Relaxed structures from a DFT study of Zr on W's site in free-standing monolayer 2H-WS2

They can include metastable forms and reference structures, such as a clean host or a free molecule. Learned potentials proposed many of the starting structures, and made any amorphous part.

A slab (S72W35Zr), relaxed in rev-vdW-DF2:
108
Lattice="19.0394 0 0 -9.5197 16.4886 0 0 0 19" pbc="T T F"
S 3.175 1.833 7.94
S 6.354 1.834 7.926
S 9.52 1.834 7.923
S 12.686 1.834 7.926
S 15.865 1.832 7.94
S 0 1.968 7.926
S -1.602 4.642 7.926
S 1.602 4.642 7.926
S 4.766 4.586 7.926
S 7.935 4.581 7.923
S 11.104 4.581 7.923
S 14.274 4.585 7.926
S -3.177 7.346 7.919
S 3.177 7.346 7.919
S 6.348 7.327 7.923
S 9.52 7.325 7.923
S 12.691 7.327 7.923
S 0 7.355 7.919
S -4.746 10.064 7.919
S -1.582 10.079 7.92
S 1.582 10.079 7.92
S 4.746 10.064 7.919
S 7.931 10.069 7.926
S 11.108 10.068 7.926
S -6.301 12.781 7.926
S -3.15 12.811 7.919
S 0 12.819 7.92
S 3.15 12.811 7.919
S 6.301 12.781 7.926
S 9.52 12.823 7.94
S -7.814 15.504 7.925
S 7.815 15.504 7.926
S -4.699 15.555 7.926
S -1.569 15.567 7.919
S 1.569 15.567 7.919
S 4.699 15.555 7.926
Zr 0 0 9.503
W 9.52 0 9.5
W 12.658 -0.002 9.5
W 4.762 2.749 9.501
W 14.278 2.749 9.501
W -1.6 2.822 9.501
W 1.6 2.822 9.502
W 7.937 2.751 9.5
W 11.103 2.751 9.5
W -3.189 5.527 9.5
W 0 5.538 9.501
W 3.189 5.527 9.501
W 6.351 5.498 9.5
W 9.52 5.496 9.5
W 12.689 5.498 9.5
W -4.76 8.244 9.5
W 4.759 8.244 9.5
W 7.934 8.24 9.5
W 11.106 8.239 9.5
W -1.587 8.257 9.5
W 1.587 8.257 9.5
W -6.328 10.963 9.5
W -3.163 10.985 9.5
W 0 10.992 9.499
W 3.163 10.985 9.5
W 6.328 10.963 9.5
W 9.52 10.99 9.5
W -7.876 13.692 9.501
W -4.723 13.719 9.5
W -1.575 13.735 9.5
W 1.575 13.735 9.5
W 4.723 13.719 9.501
W 7.876 13.692 9.501
W -6.275 16.463 9.501
W -3.138 16.487 9.5
W 6.275 16.463 9.501
S 3.175 1.833 11.063
S 6.355 1.834 11.075
S 9.52 1.834 11.076
S 12.685 1.835 11.075
S 15.865 1.833 11.062
S 0 1.969 11.078
S -1.602 4.643 11.076
S 1.602 4.643 11.076
S 4.766 4.586 11.075
S 7.936 4.582 11.076
S 11.104 4.582 11.076
S 14.273 4.586 11.075
S -3.177 7.347 11.08
S 3.177 7.347 11.081
S 6.349 7.327 11.076
S 9.52 7.325 11.076
S 12.691 7.327 11.076
S 0 7.356 11.081
S -4.746 10.064 11.08
S -1.582 10.079 11.079
S 1.582 10.079 11.079
S 4.746 10.064 11.081
S 7.931 10.068 11.075
S 11.108 10.068 11.074
S -6.3 12.78 11.076
S -3.149 12.811 11.081
S 0 12.819 11.079
S 3.149 12.811 11.081
S 6.3 12.78 11.076
S 9.52 12.822 11.062
S -7.813 15.503 11.078
S 7.814 15.504 11.078
S -4.698 15.554 11.076
S -1.569 15.567 11.081
S 1.569 15.567 11.08
S 4.698 15.555 11.076

A slab (S72W35Zr, charge -1, net moment 1 μB), relaxed in rev-vdW-DF2:
108
Lattice="19.0394 0 0 -9.5197 16.4886 0 0 0 19" pbc="T T F"
S 3.173 1.831 7.937
S 6.352 1.832 7.927
S 9.52 1.832 7.926
S 12.689 1.833 7.926
S 15.868 1.831 7.937
S 0 1.954 7.905
S -1.598 4.628 7.923
S 1.598 4.627 7.923
S 4.763 4.584 7.926
S 7.934 4.581 7.926
S 11.105 4.581 7.926
S 14.277 4.584 7.926
S -3.175 7.343 7.922
S 0 7.349 7.921
S 3.175 7.342 7.922
S 6.347 7.328 7.926
S 9.52 7.327 7.926
S 12.693 7.328 7.926
S -4.748 10.068 7.922
S -1.582 10.079 7.922
S 1.583 10.079 7.922
S 4.749 10.068 7.922
S 7.931 10.072 7.927
S 11.109 10.072 7.927
S -6.311 12.791 7.924
S -3.155 12.814 7.922
S 0 12.82 7.922
S 3.156 12.814 7.921
S 6.312 12.791 7.923
S 9.52 12.825 7.937
S -7.826 15.511 7.904
S 7.827 15.511 7.905
S -4.713 15.558 7.924
S -1.573 15.567 7.922
S 1.574 15.567 7.922
S 4.713 15.558 7.923
Zr 0.002 -0.001 9.499
W 4.762 2.749 9.501
W 7.936 2.749 9.501
W 11.105 2.749 9.501
W 14.278 2.749 9.5
W -1.597 2.808 9.5
W 1.598 2.806 9.5
W -3.182 5.521 9.5
W 0 5.529 9.5
W 3.183 5.521 9.501
W 6.349 5.497 9.501
W 9.52 5.496 9.501
W 12.691 5.497 9.501
W -4.758 8.246 9.501
W 4.758 8.245 9.501
W 7.933 8.242 9.501
W 11.107 8.242 9.501
W -1.586 8.255 9.501
W 1.587 8.255 9.501
W -6.329 10.972 9.501
W -3.164 10.987 9.501
W 0 10.992 9.501
W 3.164 10.987 9.501
W 6.33 10.972 9.501
W 9.52 10.99 9.501
W -7.888 13.701 9.5
W -4.732 13.724 9.501
W -1.577 13.735 9.501
W 1.578 13.735 9.501
W 4.732 13.724 9.5
W 7.888 13.702 9.5
W -6.289 16.469 9.5
W -3.147 16.484 9.501
W 0 16.486 9.501
W 3.148 16.484 9.501
W 6.289 16.467 9.5
S 3.173 1.831 11.064
S 6.351 1.832 11.075
S 9.52 1.832 11.076
S 12.689 1.832 11.075
S 15.868 1.831 11.063
S 0 1.954 11.095
S -1.597 4.627 11.077
S 1.598 4.626 11.077
S 4.763 4.584 11.075
S 7.934 4.581 11.076
S 11.106 4.581 11.076
S 14.277 4.583 11.075
S -3.174 7.342 11.08
S 0 7.348 11.08
S 3.175 7.342 11.08
S 6.347 7.328 11.076
S 9.52 7.327 11.076
S 12.693 7.328 11.076
S -4.748 10.068 11.08
S -1.582 10.078 11.08
S 1.583 10.078 11.08
S 4.749 10.068 11.08
S 7.931 10.072 11.075
S 11.109 10.072 11.075
S -6.311 12.792 11.078
S -3.156 12.814 11.08
S 0 12.82 11.08
S 3.156 12.814 11.08
S 6.312 12.792 11.077
S 9.52 12.825 11.064
S -7.827 15.511 11.096
S 7.828 15.512 11.095
S -4.714 15.559 11.078
S -1.574 15.567 11.08
S 1.574 15.567 11.08
S 4.714 15.558 11.078

A slab (S72W35Zr, charge -2), relaxed in rev-vdW-DF2:
108
Lattice="19.0394 0 0 -9.5197 16.4886 0 0 0 19" pbc="T T F"
S 3.171 1.831 7.937
S 6.349 1.83 7.928
S 9.52 1.83 7.928
S 12.691 1.83 7.928
S 15.868 1.831 7.937
S 0 1.936 7.884
S -1.593 4.612 7.923
S 1.593 4.612 7.923
S 4.759 4.583 7.928
S 7.933 4.58 7.928
S 11.107 4.58 7.928
S 14.28 4.583 7.928
S -3.172 7.339 7.924
S 0 7.342 7.924
S 3.172 7.339 7.924
S 6.345 7.329 7.927
S 9.52 7.329 7.928
S 12.694 7.329 7.927
S -4.75 10.072 7.924
S -1.583 10.079 7.924
S 1.583 10.079 7.924
S 4.75 10.072 7.924
S 7.931 10.076 7.928
S 11.109 10.076 7.928
S -6.323 12.804 7.923
S -3.161 12.818 7.924
S 0 12.82 7.924
S 3.161 12.818 7.924
S 6.323 12.804 7.923
S 9.52 12.827 7.936
S -7.843 15.521 7.884
S 7.844 15.522 7.884
S -4.729 15.563 7.922
S -1.578 15.566 7.925
S 1.578 15.566 7.925
S 4.73 15.563 7.923
Zr 0.001 0.001 9.5
W 4.76 2.749 9.501
W 7.934 2.747 9.502
W 11.105 2.747 9.502
W 14.279 2.749 9.501
W -1.595 2.792 9.501
W 1.595 2.792 9.501
W -3.175 5.516 9.502
W 0 5.519 9.501
W 3.175 5.515 9.502
W 6.346 5.498 9.502
W 9.52 5.497 9.502
W 12.694 5.498 9.502
W -4.756 8.247 9.501
W 4.756 8.247 9.502
W 7.932 8.244 9.501
W 11.108 8.244 9.501
W -1.585 8.253 9.502
W 1.585 8.253 9.502
W -6.331 10.982 9.501
W -3.165 10.989 9.502
W 0 10.992 9.502
W 3.165 10.989 9.502
W 6.331 10.982 9.501
W 9.52 10.992 9.501
W -7.9 13.712 9.5
W -4.74 13.73 9.501
W -1.579 13.735 9.502
W 1.58 13.735 9.502
W 4.74 13.729 9.501
W 7.901 13.712 9.5
W -6.304 16.474 9.501
W -3.156 16.481 9.502
W 0 16.484 9.502
W 3.156 16.481 9.502
W 6.305 16.474 9.501
S 3.171 1.831 11.065
S 6.348 1.831 11.075
S 9.52 1.831 11.076
S 12.691 1.83 11.075
S 15.869 1.831 11.065
S 0 1.935 11.116
S -1.593 4.611 11.079
S 1.593 4.611 11.079
S 4.759 4.582 11.075
S 7.933 4.58 11.075
S 11.107 4.58 11.075
S 14.28 4.583 11.075
S -3.173 7.339 11.079
S 0 7.342 11.08
S 3.172 7.339 11.079
S 6.345 7.329 11.076
S 9.52 7.329 11.075
S 12.694 7.33 11.076
S -4.751 10.073 11.079
S -1.583 10.079 11.08
S 1.583 10.078 11.08
S 4.751 10.073 11.079
S 7.931 10.076 11.074
S 11.109 10.076 11.074
S -6.324 12.804 11.079
S -3.162 12.818 11.079
S 0 12.82 11.08
S 3.162 12.818 11.08
S 6.324 12.804 11.079
S 9.52 12.828 11.065
S -7.844 15.522 11.116
S 7.846 15.522 11.116
S -4.73 15.563 11.08
S -1.578 15.567 11.079
S 1.579 15.567 11.079
S 4.73 15.563 11.08
